Relaxed structures: P42/mnm MgF2(100) on I41/amd Mg2NF(001)

4 cells of MgF2(100) on 3 of Mg2NF(001), with [001] along [110]; the film is strained by −2.9% and −3.9% in the plane and +3.9% along its normal. The learned potential PET-MAD placed the film on the substrate, for up to three pairs of terminations. DFT then relaxed up to 6 Å on each side of the interface, with the rest of the substrate held and the rest of the film rigid, and the same atoms of each slab alone.

The interface (88 F, 80 Mg and 24 N atoms), relaxed in r2SCAN+rVV10:
192
Lattice="4.1561 4.1561 0 -8.3123 4.1561 0 0 0 51.84" pbc="T T F"
Mg -2.082 2.078 6.808
Mg 2.074 2.078 6.808
Mg -2.082 6.234 6.808
F -0.002 2.078 6.869
F -4.158 6.234 6.869
F -0.002 6.234 6.869
N -6.238 4.156 7.138
N -2.082 4.156 7.138
N 2.074 4.156 7.138
Mg -4.159 4.154 7.396
Mg -0.003 4.154 7.396
Mg 4.153 4.154 7.396
Mg -6.236 4.155 9.235
Mg -2.08 4.155 9.235
Mg 2.076 4.155 9.235
N -4.158 4.156 9.611
N -0.001 4.156 9.611
N 4.155 4.156 9.611
F -2.079 2.076 9.668
F 2.077 2.076 9.668
F -2.079 6.233 9.668
Mg -0.002 2.077 10
Mg -4.158 6.233 10
Mg -0.002 6.233 10
Mg 0 0 11.742
Mg -4.156 4.156 11.742
Mg 0 4.156 11.742
N -4.156 2.078 12.111
N 0 2.078 12.111
F -6.234 4.156 12.111
F -2.078 4.156 12.111
F 2.078 4.156 12.111
N -4.156 6.234 12.111
Mg -2.078 2.078 12.479
Mg 2.078 2.078 12.479
Mg -2.078 6.234 12.479
Mg -4.156 2.078 14.239
Mg 0 2.078 14.239
Mg -4.156 6.234 14.239
F 0 0 14.607
N -2.078 2.078 14.607
N 2.078 2.078 14.607
F -4.156 4.156 14.607
F 0 4.156 14.607
N -2.078 6.234 14.607
Mg -6.234 4.156 14.976
Mg -2.078 4.156 14.976
Mg 2.078 4.156 14.976
Mg -2.078 2.078 16.735
Mg 2.078 2.078 16.735
Mg -2.078 6.234 16.735
F -4.156 2.078 17.104
F 0 2.078 17.104
N -6.234 4.156 17.104
N -2.078 4.156 17.104
N 2.078 4.156 17.104
F -4.156 6.234 17.104
Mg 0 0 17.473
Mg -4.156 4.156 17.473
Mg 0 4.156 17.473
Mg -6.234 4.156 19.232
Mg -2.078 4.156 19.232
Mg 2.078 4.156 19.232
N 0 0 19.601
F -2.078 2.078 19.601
F 2.078 2.078 19.601
N -4.156 4.156 19.601
N 0 4.156 19.601
F -2.078 6.234 19.601
Mg -4.156 2.078 19.969
Mg 0 2.078 19.969
Mg -4.156 6.234 19.969
Mg -4.171 4.156 21.712
Mg 0.002 4.163 21.74
Mg 0.001 0.006 21.774
F -2.082 4.176 21.922
N 0.026 2.081 22.075
N -4.157 6.216 22.147
N -0.048 6.258 22.084
F 2.083 4.174 22.258
Mg -2.077 2.165 22.399
Mg 2.078 2.093 22.523
F -6.248 4.134 22.464
Mg -2.1 6.162 22.537
Mg -4.131 2.101 24.244
Mg -0.043 2.128 24.318
N -2.115 2.175 24.412
F -0.003 4.2 24.433
Mg -4.173 6.24 24.436
F -0.003 0.011 24.548
N 2.069 2.122 24.615
Mg 2.045 4.275 24.607
Mg -6.281 4.192 24.689
N -2.051 6.203 24.744
F -4.17 4.111 25.083
Mg -1.97 4.074 25.08
F -0.104 2.184 26.391
F 1.914 4.307 26.515
F -6.183 4.198 26.706
F -4.233 6.145 26.689
Mg 1.83 2.351 26.804
Mg -2.225 6.37 26.938
F -2.349 4.388 27.145
Mg -4.271 4.225 27.211
Mg -0.881 0.931 27.614
F -4.529 2.399 27.808
F 0.856 1.304 28.427
F 2.886 3.351 28.443
F -1.935 1.963 28.799
F 0.086 3.981 28.798
F -2.795 6.898 28.886
F -4.809 4.843 28.98
Mg 0.52 5.638 29.597
Mg -1.385 3.482 29.843
Mg -6.579 4.487 29.816
Mg -4.52 6.598 29.842
F -3.187 3.178 30.57
F -1.132 5.255 30.61
F -8.292 4.154 30.713
F -6.215 6.187 30.749
F 1.517 4.709 31.236
F -0.553 2.611 31.328
F -5.724 3.628 31.328
F -3.654 5.726 31.348
Mg -0.906 0.893 32.189
Mg 1.172 2.971 32.189
Mg -4.023 4.01 32.189
Mg -1.945 6.088 32.189
F 0.795 1.267 33.075
F -4.4 2.306 33.075
F 2.873 3.345 33.075
F -2.322 4.384 33.075
F -1.801 1.786 33.684
F 0.277 3.864 33.684
F -4.918 4.903 33.684
F -2.84 6.981 33.684
Mg -1.426 3.49 34.569
Mg -6.622 4.529 34.569
Mg 0.652 5.568 34.569
Mg -4.543 6.607 34.569
F 2.068 2.077 35.458
F -3.127 3.116 35.458
F 4.146 4.155 35.458
F -1.049 5.194 35.458
F -0.531 2.598 36.067
F -5.726 3.637 36.067
F 1.547 4.676 36.067
F -3.648 5.715 36.067
Mg -0.906 0.893 36.953
Mg 1.172 2.971 36.953
Mg -4.023 4.01 36.953
Mg -1.945 6.088 36.953
F 0.795 1.267 37.84
F -4.4 2.306 37.84
F 2.873 3.345 37.84
F -2.322 4.384 37.84
F -1.801 1.786 38.449
F 0.277 3.864 38.449
F -4.918 4.903 38.449
F -2.84 6.981 38.449
Mg -1.426 3.49 39.334
Mg -6.622 4.529 39.334
Mg 0.652 5.568 39.334
Mg -4.543 6.607 39.334
F -0.031 0.017 40.203
F 2.047 2.095 40.203
F -3.148 3.134 40.203
F -1.07 5.212 40.203
F -0.552 2.618 40.871
F -5.747 3.657 40.871
F 1.526 4.696 40.871
F -3.669 5.735 40.871
Mg -0.902 0.89 41.729
Mg 1.176 2.968 41.729
Mg -4.019 4.007 41.729
Mg -1.941 6.085 41.729
F 0.842 1.223 42.568
F -4.353 2.262 42.568
F 2.92 3.301 42.568
F -2.275 4.34 42.568
F -1.721 1.709 43.325
F 0.357 3.787 43.325
F -4.838 4.826 43.325
F -2.76 6.904 43.325
Mg -1.455 3.522 44.134
Mg -6.651 4.561 44.134
Mg 0.623 5.601 44.134
Mg -4.573 6.64 44.134
F -2.97 2.959 45.107
F -0.892 5.037 45.107
F -6.087 6.076 45.107
F -4.009 8.154 45.107

The strained slab of P42/mnm MgF2(100) alone (64 F and 32 Mg atoms), relaxed in r2SCAN+rVV10:
96
Lattice="4.1561 4.1561 0 -8.3123 4.1561 0 0 0 32" pbc="T T F"
F -0.431 2.521 6.672
F -5.627 3.561 6.673
F 1.647 4.599 6.672
F -3.548 5.638 6.672
Mg -0.986 0.998 7.625
Mg 1.092 3.076 7.625
Mg -4.103 4.115 7.625
Mg -2.025 6.193 7.625
F 0.828 1.262 8.435
F -4.367 2.301 8.434
F 2.906 3.34 8.435
F -2.289 4.379 8.435
F -1.803 1.814 9.192
F 0.276 3.892 9.192
F -4.92 4.931 9.193
F -2.842 7.009 9.193
Mg -1.47 3.559 10.026
Mg -6.665 4.598 10.025
Mg 0.608 5.637 10.025
Mg -4.587 6.676 10.026
F -0.079 0.09 10.89
F 1.999 2.168 10.89
F -3.196 3.207 10.89
F -1.118 5.285 10.89
F -0.6 2.689 11.562
F -5.795 3.728 11.562
F 1.478 4.767 11.561
F -3.717 5.806 11.562
Mg -0.955 0.966 12.428
Mg 1.123 3.044 12.428
Mg -4.072 4.083 12.428
Mg -1.994 6.161 12.428
F 0.746 1.34 13.314
F -4.45 2.379 13.314
F 2.824 3.418 13.314
F -2.371 4.457 13.314
F -1.851 1.859 13.923
F 0.227 3.937 13.923
F -4.968 4.976 13.923
F -2.89 7.054 13.923
Mg -1.476 3.563 14.808
Mg -6.671 4.602 14.808
Mg 0.602 5.641 14.808
Mg -4.593 6.68 14.808
F -0.06 0.072 15.697
F 2.018 2.15 15.697
F -3.177 3.189 15.697
F -1.099 5.267 15.697
F -0.58 2.671 16.305
F -5.776 3.71 16.305
F 1.498 4.749 16.305
F -3.698 5.788 16.305
Mg -0.955 0.966 17.192
Mg 1.123 3.044 17.192
Mg -4.072 4.083 17.192
Mg -1.994 6.161 17.192
F 0.746 1.34 18.079
F -4.45 2.379 18.079
F 2.824 3.418 18.079
F -2.371 4.457 18.079
F -1.851 1.859 18.688
F 0.227 3.937 18.688
F -4.968 4.976 18.688
F -2.89 7.054 18.688
Mg -1.476 3.563 19.573
Mg -6.671 4.602 19.573
Mg 0.602 5.641 19.573
Mg -4.593 6.68 19.573
F -0.08 0.09 20.442
F 1.998 2.168 20.442
F -3.197 3.207 20.442
F -1.119 5.285 20.442
F -0.601 2.691 21.11
F -5.797 3.73 21.11
F 1.477 4.769 21.11
F -3.718 5.809 21.11
Mg -0.952 0.963 21.968
Mg 1.126 3.042 21.968
Mg -4.069 4.08 21.968
Mg -1.991 6.159 21.968
F 0.793 1.296 22.807
F -4.402 2.335 22.807
F 2.871 3.374 22.807
F -2.324 4.413 22.807
F -1.77 1.782 23.564
F 0.308 3.86 23.564
F -4.887 4.899 23.564
F -2.809 6.978 23.564
Mg -1.505 3.596 24.373
Mg -6.7 4.635 24.373
Mg 0.573 5.674 24.373
Mg -4.622 6.713 24.373
F -3.019 3.032 25.346
F -0.941 5.11 25.346
F -6.136 6.149 25.346
F -4.058 8.227 25.346
